Relaxed surfaces of Sc3Ir4Lu2Au2K (P4/mmm)

Miller indices refer to the conventional cell with roughly a = 3.2 Å, c = 21.8 Å. A slab's termination, or an adsorbate's site, needn't be the most stable one. Unless it was free, the lattice is the bulk crystal's, which may come from another functional.

A (001) slab (4 Au, 8 Ir, 2 K, 4 Lu and 6 Sc atoms), relaxed in PBEsol:
24
Lattice="4.5602 0 0 0 4.5602 0 0 0 37.2401" pbc="T T F"
K 0 0 7.857
Au 2.28 0 10.262
Au 0 2.28 10.262
Lu 0 0 12.1
Lu 2.28 2.28 12.087
Ir 2.28 0 13.836
Ir 0 2.28 13.836
Sc 0 0 15.428
Sc 2.28 2.28 15.426
Ir 2.28 0 17.028
Ir 0 2.28 17.028
Sc 0 0 18.62
Sc 2.28 2.28 18.62
Ir 2.28 0 20.212
Ir 0 2.28 20.212
Sc 0 0 21.814
Sc 2.28 2.28 21.812
Ir 2.28 0 23.404
Ir 0 2.28 23.404
Lu 2.28 2.28 25.14
Lu 0 0 25.153
Au 2.28 0 26.978
Au 0 2.28 26.978
K 2.28 2.28 29.383

A (110) slab (10 Au, 20 Ir, 5 K, 10 Lu and 15 Sc atoms), relaxed in PBEsol:
60
Lattice="4.5602 0 0 0 21.6801 0 0 0 24.6804" pbc="T T F"
K 0 10.84 6.775
Lu 0 6.274 7.548
Lu 0 15.406 7.548
Au 2.28 8.135 7.706
Au 2.28 13.545 7.706
Sc 0 0 7.787
Sc 0 3.123 7.768
Sc 0 18.557 7.768
Ir 2.28 4.684 7.941
Ir 2.28 16.996 7.941
Ir 2.28 1.558 7.998
Ir 2.28 20.122 7.998
K 2.28 10.84 9.72
Au 0 8.236 9.776
Au 0 13.445 9.776
Lu 2.28 6.461 10.006
Lu 2.28 15.219 10.006
Sc 2.28 0 10.097
Ir 0 1.587 10.094
Sc 2.28 3.175 10.084
Ir 0 4.779 10.06
Ir 0 16.902 10.06
Sc 2.28 18.505 10.084
Ir 0 20.093 10.094
Sc 0 0 12.34
Ir 2.28 1.601 12.34
Sc 0 3.209 12.34
Ir 2.28 4.817 12.34
Lu 0 6.541 12.34
Au 2.28 8.324 12.34
K 0 10.84 12.34
Au 2.28 13.356 12.34
Lu 0 15.139 12.34
Ir 2.28 16.863 12.34
Sc 0 18.471 12.34
Ir 2.28 20.079 12.34
Sc 2.28 0 14.583
Ir 0 1.587 14.586
Sc 2.28 3.175 14.596
Ir 0 4.779 14.621
Ir 0 16.902 14.621
Sc 2.28 18.505 14.596
Ir 0 20.093 14.586
Lu 2.28 6.461 14.675
Lu 2.28 15.219 14.675
Au 0 8.236 14.904
Au 0 13.445 14.904
K 2.28 10.84 14.96
Ir 2.28 1.558 16.682
Ir 2.28 4.684 16.739
Ir 2.28 16.996 16.739
Ir 2.28 20.122 16.682
Sc 0 0 16.893
Sc 0 3.123 16.912
Sc 0 18.557 16.912
Au 2.28 8.135 16.974
Au 2.28 13.545 16.974
Lu 0 6.274 17.132
Lu 0 15.406 17.132
K 0 10.84 17.905

A (214) slab (16 Au, 32 Ir, 8 K, 16 Lu and 24 Sc atoms), relaxed in PBEsol:
96
Lattice="7.2103 0 0 2.8841 22.4344 0 0 0 26.464" pbc="T T F"
K 6.259 10.226 6.834
Lu 1.572 6.541 7.833
Ir 6.686 4.849 8.043
Sc 3.037 19.577 8.016
Au 3.441 8.811 8.165
Sc 4.341 0.336 8.444
Au 7.968 14.424 8.443
Ir 5.166 21.024 8.472
Lu 3.062 16.24 8.666
Ir 6.438 1.989 8.895
Sc 1.509 3.548 8.87
K 3.091 11.987 8.966
Lu 5.646 7.088 9.075
Ir 4.919 18.095 9.164
Ir 3.493 5.319 9.257
Au 7.921 8.933 9.279
Sc 7.182 19.692 9.274
Ir 9.283 21.375 9.595
Sc 1.355 0.627 9.748
Au 5.118 14.641 9.815
Lu 7.146 16.637 9.935
Ir 3.555 2.298 10.081
Sc 5.706 4.07 10.288
Ir 9.354 18.336 10.326
Ir 7.906 5.811 10.494
Lu 2.876 7.607 10.689
Au 4.992 9.557 10.725
K 7.217 12.086 10.698
Sc 4.318 20.087 10.782
Ir 6.5 21.79 10.956
Au 2.095 15.007 11.12
Sc 5.754 1.073 11.21
Ir 0.723 2.794 11.434
Lu 4.316 16.861 11.604
Sc 2.862 4.499 11.663
Ir 6.49 18.696 11.825
Ir 5.052 6.279 11.878
Lu 7.167 8.12 12.008
Sc 8.637 20.426 12.061
Au 2.2 10.007 12.201
Ir 3.602 22.198 12.319
Sc 2.872 1.457 12.524
K 4.341 12.693 12.481
Au 6.54 15.329 12.558
Ir 5.05 3.211 12.805
Lu 8.636 17.245 12.938
Sc 7.196 4.935 12.989
Ir 2.153 6.679 13.238
Ir 3.615 19.092 13.227
Lu 4.342 8.526 13.526
Sc 5.782 20.836 13.475
Ir 5.045 0.126 13.659
Sc 7.223 1.88 13.94
Au 6.439 10.443 13.906
K 8.637 13.078 13.983
Ir 2.166 3.573 14.145
Au 3.568 15.764 14.263
Sc 4.341 5.345 14.403
Lu 5.812 17.652 14.456
Ir 6.489 7.076 14.639
Ir 7.926 19.493 14.586
Sc 2.907 21.272 14.801
Lu 1.453 8.91 14.86
Ir 2.161 0.543 15.03
Sc 4.341 2.264 15.254
Au 3.673 10.764 15.344
Ir 6.479 3.981 15.508
Sc 1.45 5.684 15.682
Au 7.987 16.214 15.739
K 5.762 13.685 15.767
Lu 2.892 18.165 15.775
Ir 5.073 19.961 15.97
Ir 3.625 7.436 16.138
Sc 7.273 21.701 16.176
Ir 6.539 1.039 16.383
Lu 5.833 9.134 16.529
Au 7.86 11.131 16.649
Sc 1.529 2.71 16.716
Ir 3.696 4.396 16.869
Sc 5.796 6.079 17.19
Au 5.058 16.838 17.185
Ir 9.486 20.452 17.207
Ir 8.06 7.676 17.3
Lu 7.333 18.683 17.389
K 2.677 13.785 17.498
Ir 3.656 1.348 17.569
Sc 4.259 22.223 17.594
Lu 2.706 9.532 17.798
Sc 5.754 3.001 18.02
Ir 7.813 4.747 17.992
Au 5.01 11.347 18.021
Au 2.328 16.961 18.299
Sc 2.731 6.194 18.448
Ir 6.292 20.923 18.421
Lu 4.196 19.23 18.631
K 6.719 15.546 19.63

A (111) slab (10 Au, 20 Ir, 5 K, 10 Lu and 15 Sc atoms), relaxed in PBEsol with the first 22 atoms held:
60
Lattice="4.5602 0 0 2.2801 21.7997 0 0 0 26.6353" pbc="T T F"
Sc 2.28 2.453 11.252
Ir 4.56 4.033 11.418
Lu 2.28 5.757 11.599
Au 4.56 7.567 11.79
K 2.28 10.065 12.053
Au 4.56 12.563 12.315
Lu 2.28 14.374 12.506
Ir 4.56 16.098 12.687
Sc 2.28 17.677 12.853
Ir 4.56 19.265 13.02
Sc 2.28 20.846 13.186
Ir 2.28 0.627 13.353
Sc 4.56 2.214 13.52
Ir 2.28 3.794 13.686
Lu 4.56 5.518 13.867
Au 2.28 7.329 14.057
K 4.56 9.827 14.32
Au 2.28 12.324 14.583
Lu 4.56 14.135 14.773
Ir 2.28 15.859 14.955
Sc 4.56 17.439 15.121
Ir 2.28 19.026 15.288
Au 4.56 13.413 7.775
Lu 2.28 15.193 7.779
Ir 4.56 16.726 8.324
Sc 2.28 18.283 8.303
Sc 2.28 21.371 8.645
Ir 4.56 19.806 8.694
K 4.56 10.263 8.818
Ir 2.28 1.084 9.012
Sc 4.56 2.678 8.954
Lu 4.56 5.845 9.178
Ir 2.28 4.22 9.333
Au 2.28 7.674 9.559
Au 2.28 12.977 9.811
Lu 4.56 14.722 10.214
Ir 2.28 16.387 10.415
Sc 4.56 17.97 10.61
Ir 2.28 19.539 10.78
Sc 4.56 21.108 10.949
Ir 4.56 0.877 11.105
Sc 4.56 20.585 15.429
Ir 4.56 0.355 15.592
Sc 2.28 1.926 15.759
Ir 4.56 3.511 15.95
Lu 2.28 5.183 16.172
Au 4.56 6.912 16.652
Au 4.56 12.217 16.841
Ir 4.56 15.665 17.041
K 2.28 9.568 17.186
Lu 2.28 14.034 17.196
Sc 2.28 17.21 17.416
Ir 4.56 18.808 17.365
Ir 2.28 0.101 17.681
Sc 2.28 20.325 17.735
Ir 2.28 3.186 18.048
Sc 4.56 1.614 18.058
Lu 4.56 4.69 18.599
Au 2.28 6.483 18.728
K 4.56 8.161 20.354

A (112) slab (10 Au, 20 Ir, 5 K, 10 Lu and 15 Sc atoms), relaxed in PBEsol with the first 26 atoms held:
60
Lattice="4.5602 0 0 0 22.1546 0 0 0 27.9138" pbc="T T F"
K 2.28 9.2 11.726
Sc 0 20.277 11.726
Ir 2.28 21.833 12.053
Au 0 11.658 12.243
Sc 0 1.24 12.381
Lu 2.28 13.439 12.617
Ir 2.28 2.795 12.708
Ir 0 15.136 12.974
Lu 0 4.491 13.065
Sc 2.28 16.69 13.301
Au 2.28 6.273 13.44
Ir 0 18.252 13.63
K 0 8.731 13.957
Sc 2.28 19.808 13.957
Ir 0 21.364 14.284
Au 2.28 11.188 14.474
Sc 2.28 0.771 14.613
Lu 0 12.97 14.849
Ir 0 2.325 14.94
Ir 2.28 14.667 15.205
Lu 2.28 4.022 15.296
Sc 0 16.221 15.532
Au 0 5.804 15.671
Ir 2.28 17.783 15.861
K 2.28 8.261 16.188
Sc 0 19.339 16.188
Au 0 13.029 7.77
Lu 2.28 14.757 7.988
K 0 9.956 8.75
Ir 0 16.21 8.69
Sc 2.28 17.765 8.832
Ir 0 19.229 9.36
Sc 2.28 20.803 9.477
Au 2.28 12.338 9.791
Ir 0 0.117 10.009
Sc 2.28 1.714 10.127
Lu 0 14.022 10.366
Ir 0 3.216 10.658
Lu 2.28 4.863 10.672
Ir 2.28 15.652 10.738
Sc 0 17.206 11.096
Au 0 6.643 11.162
Ir 2.28 18.748 11.419
Ir 2.28 20.868 16.494
Sc 0 0.255 16.818
Au 0 10.818 16.752
Ir 2.28 1.809 17.175
Lu 2.28 12.599 17.241
Ir 0 14.245 17.256
Lu 0 3.439 17.547
Sc 2.28 15.747 17.787
Ir 0 17.344 17.905
Au 2.28 5.123 18.123
Sc 2.28 18.813 18.437
Ir 0 20.387 18.554
Sc 2.28 21.851 19.082
Ir 0 1.251 19.224
K 0 7.505 19.164
Lu 2.28 2.704 19.926
Au 0 4.432 20.144

A (113) slab (10 Au, 20 Ir, 5 K, 10 Lu and 15 Sc atoms), relaxed in PBEsol with the first 29 atoms held:
60
Lattice="4.5602 0 0 2.2801 22.7336 0 0 0 29.2697" pbc="T T F"
Au 4.56 10.675 12.129
Lu 4.56 3.462 12.244
Sc 4.56 19.303 12.46
Lu 2.28 12.411 12.677
Au 2.28 5.198 12.792
Ir 2.28 20.819 12.939
Ir 4.56 14.064 13.198
Sc 4.56 22.342 13.419
K 4.56 7.593 13.548
Sc 2.28 15.579 13.676
Ir 4.56 1.123 13.897
Ir 4.56 17.101 14.157
Au 2.28 9.989 14.303
Lu 2.28 2.776 14.419
Sc 2.28 18.617 14.635
Lu 4.56 11.725 14.851
Au 4.56 4.512 14.966
Ir 4.56 20.133 15.113
Ir 2.28 13.378 15.373
Sc 2.28 21.655 15.593
K 2.28 6.907 15.722
Sc 4.56 14.893 15.851
Ir 2.28 0.437 16.071
Ir 2.28 16.415 16.331
Au 4.56 9.303 16.478
Lu 4.56 2.09 16.593
Sc 4.56 17.931 16.809
Lu 2.28 11.039 17.026
Au 2.28 3.826 17.141
Au 4.56 12.328 7.913
Lu 2.28 14.172 8.186
Ir 4.56 15.582 9.037
Sc 2.28 17.102 9.327
Au 2.28 11.687 9.742
Ir 4.56 18.511 10.003
Sc 2.28 20.068 10.28
K 2.28 8.583 10.541
Lu 4.56 13.248 10.508
Ir 2.28 14.829 11.023
Ir 4.56 21.478 10.959
Sc 4.56 0.346 11.234
Sc 4.56 16.325 11.53
Ir 2.28 1.779 11.926
Ir 2.28 17.823 12.006
Ir 4.56 12.718 17.345
Ir 2.28 19.412 17.258
Sc 4.56 20.916 17.733
Sc 2.28 14.146 18.032
Ir 2.28 22.423 18.249
K 4.56 6.03 18.28
Ir 4.56 15.748 18.312
Lu 2.28 1.267 18.812
Sc 2.28 17.141 18.986
Ir 4.56 18.705 19.262
Au 4.56 2.807 19.647
Sc 2.28 20.079 19.918
Ir 4.56 21.608 20.234
Lu 4.56 0.185 21.099
K 2.28 4.765 21.327
Au 2.28 1.722 21.607

A (113) slab (16 Au, 32 Ir, 8 K, 16 Lu and 24 Sc atoms), relaxed in PBEsol with the first 29 atoms held:
96
Lattice="4.5602 0 0 2.2801 22.7336 0 0 0 35.7931" pbc="T T F"
Ir 2.28 13.378 15.373
Sc 2.28 21.655 15.593
K 2.28 6.907 15.722
Sc 4.56 14.893 15.851
Ir 2.28 0.437 16.071
Ir 2.28 16.415 16.331
Au 4.56 9.303 16.478
Lu 4.56 2.09 16.593
Sc 4.56 17.931 16.809
Lu 2.28 11.039 17.026
Au 2.28 3.826 17.141
Ir 2.28 19.447 17.288
Ir 4.56 12.692 17.547
Sc 4.56 20.969 17.768
K 4.56 6.221 17.897
Sc 2.28 14.207 18.025
Ir 2.28 22.484 18.246
Ir 4.56 15.729 18.505
Au 2.28 8.617 18.652
Lu 2.28 1.404 18.767
Sc 2.28 17.245 18.984
Lu 4.56 10.353 19.2
Au 4.56 3.14 19.315
Ir 4.56 18.761 19.462
Ir 2.28 12.006 19.722
Sc 2.28 20.283 19.942
K 2.28 5.535 20.071
Sc 4.56 13.521 20.2
Ir 4.56 21.798 20.42
Au 4.56 12.453 7.848
Lu 2.28 14.29 8.14
Ir 4.56 15.66 9.043
Sc 2.28 17.155 9.354
Au 2.28 11.805 9.641
Ir 4.56 18.545 10.065
K 2.28 8.749 10.262
Sc 2.28 20.065 10.331
Lu 4.56 13.322 10.461
Ir 2.28 14.881 11.022
Ir 4.56 21.454 10.989
Sc 4.56 0.288 11.232
Sc 4.56 16.356 11.561
Ir 2.28 1.71 11.87
Lu 4.56 3.349 11.99
Au 4.56 10.767 12.016
Ir 2.28 17.841 12.057
Sc 4.56 19.335 12.539
Au 2.28 5.065 12.648
Lu 2.28 12.475 12.596
Ir 2.28 20.832 12.999
K 4.56 7.597 13.157
Ir 4.56 14.077 13.227
Sc 4.56 22.345 13.451
Sc 2.28 15.597 13.689
Ir 4.56 1.133 13.909
Au 2.28 10.014 14.213
Ir 4.56 17.102 14.223
Lu 2.28 2.759 14.363
Sc 2.28 18.625 14.667
Au 4.56 4.487 14.755
Lu 4.56 11.738 14.814
Ir 4.56 20.133 15.178
Ir 2.28 15.041 20.613
Lu 4.56 0.698 20.988
Au 4.56 7.957 21.024
Sc 4.56 16.552 21.122
Lu 2.28 9.677 21.428
Au 2.28 2.421 21.584
Ir 2.28 18.078 21.57
Ir 4.56 11.302 21.882
Sc 4.56 19.586 22.107
Sc 2.28 12.822 22.339
K 4.56 4.854 22.496
Ir 2.28 21.107 22.593
Ir 4.56 14.337 22.789
Au 2.28 7.354 23.118
Sc 2.28 15.836 23.246
Lu 4.56 22.697 23.227
Ir 4.56 17.334 23.726
Au 4.56 1.666 23.786
Lu 4.56 9.068 23.804
Ir 2.28 10.715 23.92
Sc 2.28 18.827 24.228
Sc 4.56 12.134 24.555
Ir 2.28 13.707 24.798
Ir 4.56 20.311 24.785
K 2.28 3.814 24.977
Sc 4.56 15.085 25.449
Lu 2.28 21.878 25.406
Ir 2.28 16.611 25.717
Au 2.28 0.651 26.317
Sc 4.56 17.972 26.409
Ir 2.28 19.474 26.751
Lu 4.56 20.751 27.679
K 4.56 2.613 28.052
Au 2.28 22.294 28.193

A (215) slab (16 Au, 32 Ir, 8 K, 16 Lu and 24 Sc atoms), relaxed in PBEsol with the first 36 atoms held:
96
Lattice="7.2103 0 0 0 22.8477 0 0 0 26.3245" pbc="T T F"
Au 2.163 12.681 11.127
Ir 3.605 21.731 11.157
Sc 5.768 0.618 11.34
Ir 0.721 2.36 11.52
Sc 2.884 4.096 11.703
Ir 5.047 5.832 11.885
Sc 0 7.574 12.066
Ir 2.163 9.309 12.248
Au 3.605 18.358 12.278
Lu 4.326 11.181 12.386
K 1.442 15.747 12.387
Lu 5.768 20.313 12.388
Au 6.489 13.136 12.495
Ir 0.721 22.186 12.525
Sc 2.884 1.073 12.708
Ir 5.047 2.815 12.888
Sc 0 4.551 13.071
Ir 2.163 6.287 13.253
Sc 4.326 8.029 13.434
Ir 6.489 9.764 13.617
Au 0.721 18.813 13.647
Lu 1.442 11.636 13.754
K 5.768 16.202 13.755
Lu 2.884 20.768 13.756
Au 3.605 13.592 13.864
Ir 5.047 22.641 13.893
Sc 0 1.528 14.076
Ir 2.163 3.27 14.257
Sc 4.326 5.006 14.439
Ir 6.489 6.742 14.622
Sc 1.442 8.484 14.802
Ir 3.605 10.219 14.985
Au 5.047 19.268 15.015
Lu 5.768 12.091 15.122
K 2.884 16.657 15.124
Lu 0 21.223 15.125
K 3.402 12.662 6.775
Au 5.089 17.41 7.906
Lu 0.008 19.472 7.98
Ir 6.679 4.413 8.141
Sc 1.44 6.184 8.063
Lu 5.878 9.471 8.198
Ir 3.667 7.878 8.4
Au 0.563 11.722 8.432
Sc 4.335 22.609 8.639
K 0.247 14.979 8.686
Ir 2.24 20.866 8.673
Sc 1.507 3.111 8.948
Ir 6.42 1.489 9.026
Au 2.094 17.774 9.055
Ir 3.457 4.905 9.268
Sc 5.711 6.532 9.3
Lu 2.773 10.124 9.505
Ir 0.642 8.27 9.596
Au 5.043 11.943 9.557
Lu 4.325 19.471 9.586
Ir 6.419 21.275 9.804
Sc 1.37 0.147 9.914
Ir 3.543 1.832 10.189
Sc 5.696 3.598 10.355
K 4.309 15.226 10.414
Au 6.587 17.926 10.504
Ir 0.719 5.335 10.565
Sc 2.883 7.095 10.733
Ir 5.043 8.868 10.886
Lu 7.207 10.668 11.013
Lu 1.419 19.857 10.995
Ir 2.16 0.213 15.262
Sc 4.326 1.988 15.402
Au 0.636 14.019 15.542
Ir 6.47 3.741 15.597
Sc 1.456 5.47 15.724
Ir 3.647 7.229 16.03
Sc 5.833 8.959 16.266
Ir 0.773 10.729 16.329
Ir 6.571 0.812 16.548
Lu 2.909 12.514 16.548
Au 2.181 19.97 16.534
Lu 4.442 21.811 16.659
Sc 1.5 2.548 16.828
Ir 3.704 4.253 16.947
Au 5.089 14.318 16.957
K 7.153 17.075 17.126
Sc 5.82 5.977 17.161
Ir 0.892 7.613 17.209
Sc 2.836 9.447 17.507
Ir 4.999 11.127 17.466
Ir 3.561 1.251 17.721
Au 6.649 20.22 17.709
Lu 1.35 22.461 17.927
Ir 0.621 4.666 18.047
Au 2.221 14.785 17.966
Sc 5.771 2.921 18.106
Lu 7.175 12.634 18.082
Sc 2.746 6.189 18.405
K 3.837 18.299 18.781

A (211) slab (16 Au, 32 Ir, 8 K, 16 Lu and 24 Sc atoms), relaxed in PBEsol with the first 38 atoms held:
96
Lattice="7.2103 0 0 -2.8841 21.728 0 0 0 26.88" pbc="T T F"
Lu 0 6.972 11.262
Ir 2.163 17.395 11.292
Sc 0 3.657 11.483
Au 2.163 13.849 11.527
Sc 0 0.479 11.694
Au 2.163 8.837 11.861
Sc 4.326 19.028 11.906
Ir 2.163 5.29 12.097
Lu 4.326 15.713 12.126
Ir 2.163 2.113 12.308
K 4.326 11.39 12.414
Ir -0.721 20.668 12.519
Lu 4.326 7.068 12.701
Ir -0.721 17.491 12.73
Sc 4.326 3.753 12.922
Au -0.721 13.944 12.966
Sc 4.326 0.574 13.133
Au -0.721 8.932 13.3
Sc 1.442 19.124 13.344
Ir 6.489 5.386 13.536
Lu 1.442 15.809 13.565
Ir 6.489 2.208 13.747
K 1.442 11.486 13.852
Ir 3.605 20.764 13.958
Lu 1.442 7.163 14.14
Ir 3.605 17.586 14.169
Sc 1.442 3.849 14.36
Au 3.605 14.04 14.405
Sc 1.442 0.67 14.572
Au 3.605 9.028 14.739
Sc -1.442 19.219 14.783
Ir 3.605 5.482 14.974
Lu -1.442 15.905 15.004
Ir 3.605 2.304 15.186
K -1.442 11.582 15.291
Ir 0.721 20.86 15.397
Lu 5.768 7.259 15.579
Ir 0.721 17.682 15.608
K -0.711 11.163 7.046
Lu -1.2 16.128 7.672
Ir 3.84 4.934 8.119
Lu 5.915 6.596 8.268
Ir 3.803 1.816 8.354
Au 0.562 13.923 8.441
Ir 0.928 20.311 8.544
Sc 5.868 3.41 8.617
Ir 0.838 17.38 8.651
Sc 5.816 0.248 8.813
K 3.018 11.231 8.905
Au 0.584 8.7 9.034
Sc 3.027 18.832 8.987
Lu 2.829 15.595 9.109
Ir 0.659 5.099 9.367
Ir 0.649 1.889 9.573
Lu 2.804 6.86 9.615
Au 5.116 13.971 9.585
Ir -2.241 20.472 9.78
Ir -2.194 17.233 9.896
Sc 2.849 3.542 10.038
Sc 2.852 0.36 10.228
Au 5.036 8.626 10.219
Sc -0.057 18.958 10.488
Ir 5.05 5.216 10.693
K -0.057 11.407 10.688
Lu 0.001 15.657 10.664
Ir 5.055 2.005 10.924
Ir 2.176 20.559 11.129
Sc 5.8 3.925 15.727
Sc 5.798 0.753 15.939
Au 0.727 14.294 16
Sc 2.885 19.315 16.134
Au 0.78 9.038 16.285
Ir 0.759 5.568 16.486
Lu 2.986 16.05 16.591
Ir 0.793 2.384 16.674
Ir -2.124 20.974 16.879
Ir -2.097 17.887 16.961
Lu 2.922 7.177 17.212
Sc 2.968 3.993 17.28
Au 5.203 14.259 17.273
Sc 2.967 0.864 17.488
K 2.754 12.053 17.497
Au 4.886 9.221 17.591
Ir 5.139 5.599 17.673
Sc 0.034 19.488 17.682
Ir 5.155 2.448 17.86
Lu -0.142 16.31 18.046
Ir 2.26 20.997 18.065
Ir 2.079 17.968 18.292
Sc -0.161 4.094 18.54
Lu -0.269 7.431 18.498
Sc 7.024 0.875 18.76
Sc 4.141 19.316 18.933
Au 2.009 9.169 18.967
K -0.593 11.656 19.185
Au 2.287 15.404 19.211

A (213) slab (16 Au, 32 Ir, 8 K, 16 Lu and 24 Sc atoms), relaxed in PBEsol with the first 37 atoms held:
96
Lattice="7.2103 0 0 -1.4421 22.1076 0 0 0 27.3278" pbc="T T F"
K 5.768 12.888 11.543
Sc 1.442 5.1 11.626
Au 0.721 15.492 11.758
Ir 6.489 0.275 11.854
Ir 3.605 6.798 12.023
Lu 2.884 17.419 12.109
Sc 1.442 1.975 12.25
Lu 5.768 8.64 12.39
Ir 5.047 19.26 12.477
Ir 3.605 3.675 12.646
Au 0.721 10.566 12.741
Sc 0 20.959 12.873
Sc 5.768 5.382 13.04
K 2.884 13.17 12.957
Au 5.047 15.774 13.172
Ir 3.605 0.558 13.268
Ir 0.721 7.081 13.437
Lu 0 17.701 13.523
Sc 5.768 2.258 13.664
Lu 2.884 8.922 13.805
Ir 2.163 19.542 13.891
Ir 0.721 3.958 14.06
Au 5.047 10.848 14.155
Sc 4.326 21.241 14.287
K 0 13.452 14.371
Sc 2.884 5.664 14.455
Au 2.163 16.057 14.587
Ir 0.721 0.84 14.682
Ir 5.047 7.363 14.851
Lu 4.326 17.983 14.937
Sc 2.884 2.54 15.078
Lu 0 9.204 15.219
Ir -0.721 19.824 15.305
Ir 5.047 4.24 15.474
Au 2.163 11.131 15.57
Sc 1.442 21.523 15.702
K 4.326 13.735 15.785
K 4.833 11.778 7.782
Lu 0.146 7.516 8.042
Ir 5.277 5.842 8.094
Au 2.055 9.689 8.578
Ir 5.228 2.749 8.748
Sc 1.627 20.362 8.747
Sc 0.078 4.414 8.808
Au -0.738 15.033 9.078
Lu 1.594 16.937 9.248
Ir 2.09 6.179 9.328
Lu 4.253 7.938 9.349
Ir 3.631 21.915 9.273
Sc 0.089 1.341 9.389
K 1.518 12.692 9.598
Au 6.498 9.771 9.751
Ir 3.477 18.799 9.8
Ir 2.079 3.054 9.961
Sc 5.689 20.398 10.004
Sc 4.293 4.75 10.196
Au 3.694 15.254 10.237
Lu 5.71 17.276 10.537
Ir 0.668 22.03 10.488
Ir 6.482 6.503 10.63
Sc 4.271 1.676 10.863
Lu 1.448 8.292 10.973
Ir 0.688 18.961 10.988
Au 3.631 10.224 11.178
Ir 6.496 3.366 11.279
Sc 2.87 20.7 11.524
Sc 0.03 5.925 15.814
Ir 5.025 1.136 16.063
Au -0.754 16.419 16.169
Ir 2.21 7.659 16.336
Sc 0.004 2.813 16.41
Lu 1.438 18.336 16.363
Ir 3.607 20.129 16.705
Lu 4.376 9.355 16.795
Ir 2.212 4.535 16.935
Au 6.377 11.396 17.081
Sc -1.406 21.845 17.09
Sc 4.421 6.213 17.333
Ir 2.191 1.508 17.436
Ir 6.607 7.864 17.517
Au 3.608 16.885 17.599
K 1.373 13.96 17.727
Sc 4.377 3.156 17.922
Lu 5.845 18.719 18.002
Ir 0.801 20.472 18.003
Ir 6.602 4.713 18.121
Lu 1.278 9.755 18.061
Au 3.628 11.602 18.263
Sc 4.189 0.12 18.55
Sc 1.275 6.413 18.583
Ir 6.413 1.651 18.657
Au 0.835 16.962 18.764
Sc 1.236 3.141 19.194
Ir 4.806 20.861 19.239
Lu 2.745 19.142 19.298
K 5.271 14.854 19.543

A (213) slab (16 Au, 32 Ir, 8 K, 16 Lu and 24 Sc atoms), relaxed in PBEsol with the first 35 atoms held:
96
Lattice="7.2103 0 0 -1.4421 22.1076 0 0 0 26.7415" pbc="T T F"
Sc 5.768 0.847 11.399
Lu 2.884 7.511 11.54
Ir 2.163 18.131 11.626
Ir 0.721 2.547 11.795
Au 5.047 9.437 11.891
Sc 4.326 19.83 12.023
K 0 12.041 12.106
Sc 2.884 4.253 12.19
Au 2.163 14.646 12.322
Ir -0.721 21.536 12.417
Ir 5.047 5.952 12.586
Lu 4.326 16.572 12.673
Sc 2.884 1.129 12.813
Lu 0 7.793 12.954
Ir -0.721 18.413 13.04
Ir 5.047 2.829 13.209
Au 2.163 9.72 13.305
Sc 1.442 20.112 13.437
K 4.326 12.324 13.52
Sc 0 4.535 13.604
Au -0.721 14.928 13.736
Ir 3.605 21.819 13.831
Ir 2.163 6.234 14
Lu 1.442 16.854 14.087
Sc 0 1.411 14.228
Lu 4.326 8.075 14.368
Ir 3.605 18.695 14.455
Ir 2.163 3.111 14.624
Au 6.489 10.002 14.719
K 1.442 12.606 14.935
Sc 5.768 20.394 14.851
Sc 4.326 4.817 15.018
Au 3.605 15.21 15.15
Ir 0.721 22.101 15.246
Ir 6.489 6.516 15.415
K 2.2 11.233 6.845
Sc 5.917 19.222 7.917
Sc 4.487 3.553 8.106
Au 3.712 13.893 8.187
Lu 5.965 15.822 8.331
Ir 0.828 20.662 8.489
Sc 4.378 0.232 8.601
Ir 6.617 5.014 8.615
Lu 1.571 6.661 8.595
K 5.925 11.297 8.709
Ir 0.6 17.669 8.934
Ir 6.333 2.002 9.123
Au 3.419 8.879 9.059
Sc 2.853 19.255 9.19
Sc 1.398 3.579 9.378
Au 0.802 14.109 9.371
Ir 4.98 20.927 9.636
Lu 2.822 16.137 9.652
Ir 3.534 5.28 9.843
Sc 1.377 0.544 9.891
Lu 5.648 7.143 9.911
Ir 5.028 17.835 10.125
Ir 3.575 2.233 10.347
Au 0.685 8.949 10.267
K 2.868 11.706 10.51
Au 5.015 14.454 10.749
Sc -0.007 19.574 10.694
Sc 5.771 3.968 10.858
Ir 2.165 21.283 11.025
Ir 0.726 5.705 11.173
Lu -0.002 16.294 11.251
Lu 5.77 17.196 15.507
Sc 4.335 1.695 15.599
Lu 1.435 8.313 15.792
Ir 0.728 18.99 15.853
Ir 6.484 3.397 15.985
Sc 2.938 20.715 16.245
Sc 1.512 5.074 16.426
Au 3.574 10.159 16.384
Ir 6.54 0.361 16.595
Au 0.743 15.71 16.74
Ir 3.643 6.862 16.788
K 5.797 12.775 16.955
Sc 1.508 2.014 17.116
Lu 2.973 17.545 17.114
Ir 5.141 19.326 17.155
Ir 3.732 3.614 17.319
Lu 5.83 8.593 17.39
Au 0.917 10.37 17.677
Sc -0.089 21.083 17.703
Ir 3.609 0.524 17.807
Sc 5.625 5.377 17.886
Au 5.165 15.8 17.878
Ir 0.636 6.907 18.014
Sc 5.758 2.191 18.375
Lu -0.127 17.979 18.428
Ir 1.956 19.674 18.371
Ir 0.477 3.972 18.497
K 2.494 13.466 18.727
Lu 2.702 8.364 18.813
Au 4.601 10.475 19.112
